Relaxed structures: P-3m1 Er2O2Se(0001) on R-3m RbTbSe2(0001)

8 cells of Er2O2Se(0001) on 6 of RbTbSe2(0001), with [11-20] along [1-100]; the film is strained by −3.1% and −3.1% in the plane and +2.5% along its normal. The learned potential PET-MAD placed the film on the substrate, for up to three pairs of terminations. DFT then relaxed up to 6 Å on each side of the interface, with the rest of the substrate held and the rest of the film rigid, and the same atoms of each slab alone.

The interface (48 Er, 48 O, 18 Rb, 60 Se and 18 Tb atoms), relaxed in r2SCAN+rVV10:
192
Lattice="-6.3226 -3.6503 0 6.3226 -10.951 0 0 0 60.48" pbc="T T F"
Rb 2.088 -10.967 7.657
Rb -0.02 -7.317 7.657
Rb -2.127 -3.666 7.657
Se -0.01 -12.174 9.771
Se -2.117 -8.524 9.771
Se 2.114 -8.514 9.762
Se -4.225 -4.873 9.771
Se 0.007 -4.864 9.762
Se -2.101 -1.214 9.762
Tb -0.021 -9.746 11.324
Tb 4.229 -9.729 11.31
Tb -2.128 -6.096 11.324
Tb 2.121 -6.079 11.31
Tb -4.236 -2.446 11.324
Tb 0.014 -2.428 11.31
Se 2.107 -10.951 12.88
Se 0 -7.301 12.88
Se 4.215 -7.301 12.88
Se -2.108 -3.65 12.88
Se 2.107 -3.65 12.88
Se 0 0 12.88
Rb 0 -12.168 15.265
Rb -2.108 -8.518 15.265
Rb 2.107 -8.518 15.265
Rb -4.215 -4.867 15.265
Rb 0 -4.867 15.265
Rb -2.107 -1.217 15.265
Se 0 -9.734 17.651
Se 4.215 -9.734 17.651
Se -2.107 -6.084 17.651
Se 2.108 -6.084 17.651
Se -4.215 -2.434 17.651
Se 0 -2.434 17.651
Tb 2.107 -10.951 19.215
Tb 0 -7.301 19.215
Tb 4.215 -7.301 19.215
Tb -2.108 -3.65 19.215
Tb 2.107 -3.65 19.215
Tb 0 0 19.215
Se 0 -12.168 20.78
Se -2.108 -8.518 20.78
Se 2.107 -8.518 20.78
Se -4.215 -4.867 20.78
Se 0 -4.867 20.78
Se -2.107 -1.217 20.78
Rb 0 -9.734 23.165
Rb 4.215 -9.734 23.165
Rb -2.107 -6.084 23.165
Rb 2.108 -6.084 23.165
Rb -4.215 -2.434 23.165
Rb 0 -2.434 23.165
Se 0.004 -14.59 25.541
Se -2.107 -10.949 25.548
Se -4.207 -7.3 25.54
Se 2.098 -10.949 25.56
Se -0.006 -7.308 25.558
Se -2.11 -3.649 25.552
Tb -0.025 -12.173 27.12
Tb 4.236 -12.149 27.106
Tb -2.129 -8.533 27.121
Tb 2.124 -8.504 27.123
Tb -4.233 -4.876 27.103
Tb 0.024 -4.857 27.105
Se 2.089 -13.387 28.663
Se -0.016 -9.738 28.688
Se 4.231 -9.726 28.689
Se -2.122 -6.098 28.658
Se 2.117 -6.072 28.691
Se 0.025 -2.417 28.666
Rb 2.114 -10.959 30.731
Rb -0.011 -7.28 30.747
Rb -2.096 -3.649 30.657
O 0.981 -12.541 33.619
O 4.089 -10.75 33.621
O -2.202 -10.737 33.644
O 0.961 -8.915 33.6
O -2.172 -7.083 33.612
O -5.364 -5.258 33.639
O 0.936 -5.284 33.612
O -2.2 -3.441 33.615
Er -1.148 -12.567 34.175
Er -1.151 -8.923 34.244
Er -4.307 -7.094 34.168
Er 2.022 -7.088 34.241
Er -4.318 -3.435 34.238
Er -1.144 -1.605 34.239
Er 2.009 -10.732 34.314
Er -1.147 -5.267 34.293
Se -0.101 -14.377 36.214
Se 3.072 -12.573 36.234
Se -0.109 -10.746 36.228
Se -3.263 -8.902 36.214
Se 3.08 -8.904 36.228
Se -0.089 -7.098 36.232
Se -3.268 -5.271 36.22
Se -0.081 -3.431 36.221
Er 0.958 -12.563 38.216
Er -2.204 -10.735 38.217
Er 4.12 -10.737 38.216
Er 0.959 -8.914 38.215
Er -2.203 -7.087 38.214
Er -5.365 -5.261 38.214
Er 0.959 -5.261 38.214
Er -2.202 -3.439 38.214
O -1.149 -12.563 38.808
O 2.013 -10.738 38.808
O -1.149 -8.913 38.808
O -4.31 -7.088 38.808
O 2.013 -7.088 38.808
O -1.149 -5.262 38.808
O -4.31 -3.437 38.808
O -1.149 -1.612 38.808
O 0.958 -12.562 40.496
O -2.203 -10.737 40.496
O 4.119 -10.737 40.496
O 0.958 -8.912 40.496
O -2.203 -7.087 40.496
O -5.364 -5.262 40.496
O 0.958 -5.262 40.496
O -2.203 -3.436 40.496
Er -1.149 -12.562 41.092
Er 2.012 -10.737 41.092
Er -1.149 -8.912 41.092
Er -4.31 -7.087 41.092
Er 2.012 -7.087 41.092
Er -1.149 -5.262 41.092
Er -4.31 -3.437 41.092
Er -1.149 -1.611 41.092
Se -0.095 -14.389 43.089
Se 3.067 -12.564 43.089
Se -0.095 -10.739 43.089
Se -3.256 -8.914 43.089
Se 3.067 -8.914 43.089
Se -0.095 -7.088 43.089
Se -3.256 -5.263 43.089
Se -0.095 -3.438 43.089
Er 0.959 -12.563 45.088
Er -2.203 -10.738 45.088
Er 4.12 -10.738 45.088
Er 0.959 -8.913 45.088
Er -2.203 -7.088 45.088
Er -5.364 -5.263 45.088
Er 0.959 -5.263 45.088
Er -2.203 -3.437 45.088
O -1.149 -12.563 45.684
O 2.013 -10.738 45.684
O -1.149 -8.913 45.684
O -4.31 -7.088 45.684
O 2.013 -7.088 45.684
O -1.149 -5.262 45.684
O -4.31 -3.437 45.684
O -1.149 -1.612 45.684
O 0.958 -12.562 47.372
O -2.203 -10.737 47.372
O 4.119 -10.737 47.372
O 0.958 -8.912 47.372
O -2.203 -7.087 47.372
O -5.364 -5.262 47.372
O 0.958 -5.262 47.372
O -2.203 -3.436 47.372
Er -1.151 -12.563 48.004
Er 2.01 -10.738 48.004
Er -1.151 -8.913 48.004
Er -4.313 -7.088 48.004
Er 2.01 -7.088 48.004
Er -1.151 -5.263 48.004
Er -4.313 -3.438 48.004
Er -1.151 -1.612 48.004
Se -0.095 -14.388 50.035
Se 3.067 -12.563 50.035
Se -0.095 -10.738 50.035
Se -3.256 -8.912 50.035
Se 3.067 -8.912 50.035
Se -0.095 -7.087 50.035
Se -3.256 -5.262 50.035
Se -0.095 -3.437 50.035
Er 0.958 -12.565 52.07
Er -2.203 -10.74 52.07
Er 4.12 -10.74 52.07
Er 0.958 -8.915 52.07
Er -2.203 -7.089 52.07
Er -5.364 -5.264 52.07
Er 0.958 -5.264 52.07
Er -2.203 -3.439 52.07
O -1.148 -12.564 52.708
O 2.013 -10.739 52.708
O -1.148 -8.914 52.708
O -4.309 -7.089 52.708
O 2.013 -7.089 52.708
O -1.148 -5.264 52.708
O -4.309 -3.439 52.708
O -1.148 -1.613 52.708

The strained slab of P-3m1 Er2O2Se(0001) alone (48 Er, 48 O and 24 Se atoms), relaxed in r2SCAN+rVV10:
120
Lattice="-6.3226 -3.6503 0 6.3226 -10.951 0 0 0 33.6" pbc="T T F"
O 0.961 -12.564 7.326
O -2.2 -10.739 7.326
O 4.122 -10.739 7.326
O 0.961 -8.913 7.326
O -2.2 -7.088 7.326
O -5.362 -5.263 7.326
O 0.961 -5.263 7.326
O -2.2 -3.438 7.326
Er -1.146 -12.564 7.946
Er 2.015 -10.739 7.946
Er -1.146 -8.914 7.946
Er -4.308 -7.088 7.946
Er 2.015 -7.088 7.946
Er -1.146 -5.263 7.946
Er -4.308 -3.438 7.946
Er -1.146 -1.613 7.946
Se -0.093 -14.389 9.931
Se 3.068 -12.563 9.931
Se -0.093 -10.738 9.931
Se -3.254 -8.913 9.931
Se 3.068 -8.913 9.931
Se -0.093 -7.088 9.931
Se -3.254 -5.263 9.931
Se -0.093 -3.438 9.931
Er 0.96 -12.563 11.923
Er -2.201 -10.738 11.923
Er 4.122 -10.738 11.923
Er 0.96 -8.912 11.923
Er -2.201 -7.087 11.923
Er -5.362 -5.262 11.923
Er 0.96 -5.262 11.923
Er -2.201 -3.437 11.923
O -1.147 -12.563 12.518
O 2.015 -10.738 12.518
O -1.147 -8.913 12.518
O -4.308 -7.088 12.518
O 2.015 -7.088 12.518
O -1.147 -5.263 12.518
O -4.308 -3.437 12.518
O -1.147 -1.612 12.518
O 0.96 -12.562 14.206
O -2.201 -10.737 14.206
O 4.121 -10.737 14.206
O 0.96 -8.912 14.206
O -2.201 -7.087 14.206
O -5.363 -5.262 14.206
O 0.96 -5.262 14.206
O -2.201 -3.437 14.206
Er -1.147 -12.562 14.801
Er 2.014 -10.737 14.801
Er -1.147 -8.912 14.801
Er -4.309 -7.087 14.801
Er 2.014 -7.087 14.801
Er -1.147 -5.262 14.801
Er -4.309 -3.437 14.801
Er -1.147 -1.611 14.801
Se -0.093 -14.389 16.799
Se 3.068 -12.564 16.799
Se -0.093 -10.739 16.799
Se -3.254 -8.914 16.799
Se 3.068 -8.914 16.799
Se -0.093 -7.089 16.799
Se -3.254 -5.263 16.799
Se -0.093 -3.438 16.799
Er 0.961 -12.563 18.798
Er -2.201 -10.738 18.798
Er 4.122 -10.738 18.798
Er 0.961 -8.913 18.798
Er -2.201 -7.088 18.798
Er -5.362 -5.263 18.798
Er 0.961 -5.263 18.798
Er -2.201 -3.438 18.798
O -1.147 -12.563 19.394
O 2.015 -10.738 19.394
O -1.147 -8.913 19.394
O -4.308 -7.088 19.394
O 2.015 -7.088 19.394
O -1.147 -5.263 19.394
O -4.308 -3.437 19.394
O -1.147 -1.612 19.394
O 0.96 -12.562 21.082
O -2.201 -10.737 21.082
O 4.121 -10.737 21.082
O 0.96 -8.912 21.082
O -2.201 -7.087 21.082
O -5.363 -5.262 21.082
O 0.96 -5.262 21.082
O -2.201 -3.437 21.082
Er -1.15 -12.563 21.714
Er 2.012 -10.738 21.714
Er -1.15 -8.913 21.714
Er -4.311 -7.088 21.714
Er 2.012 -7.088 21.714
Er -1.15 -5.263 21.714
Er -4.311 -3.438 21.714
Er -1.15 -1.612 21.714
Se -0.093 -14.388 23.745
Se 3.068 -12.563 23.745
Se -0.093 -10.738 23.745
Se -3.254 -8.913 23.745
Se 3.068 -8.913 23.745
Se -0.093 -7.087 23.745
Se -3.254 -5.262 23.745
Se -0.093 -3.437 23.745
Er 0.96 -12.565 25.779
Er -2.201 -10.74 25.779
Er 4.122 -10.74 25.779
Er 0.96 -8.915 25.779
Er -2.201 -7.09 25.779
Er -5.362 -5.264 25.779
Er 0.96 -5.264 25.779
Er -2.201 -3.439 25.779
O -1.146 -12.564 26.418
O 2.015 -10.739 26.418
O -1.146 -8.914 26.418
O -4.308 -7.089 26.418
O 2.015 -7.089 26.418
O -1.146 -5.264 26.418
O -4.308 -3.439 26.418
O -1.146 -1.613 26.418
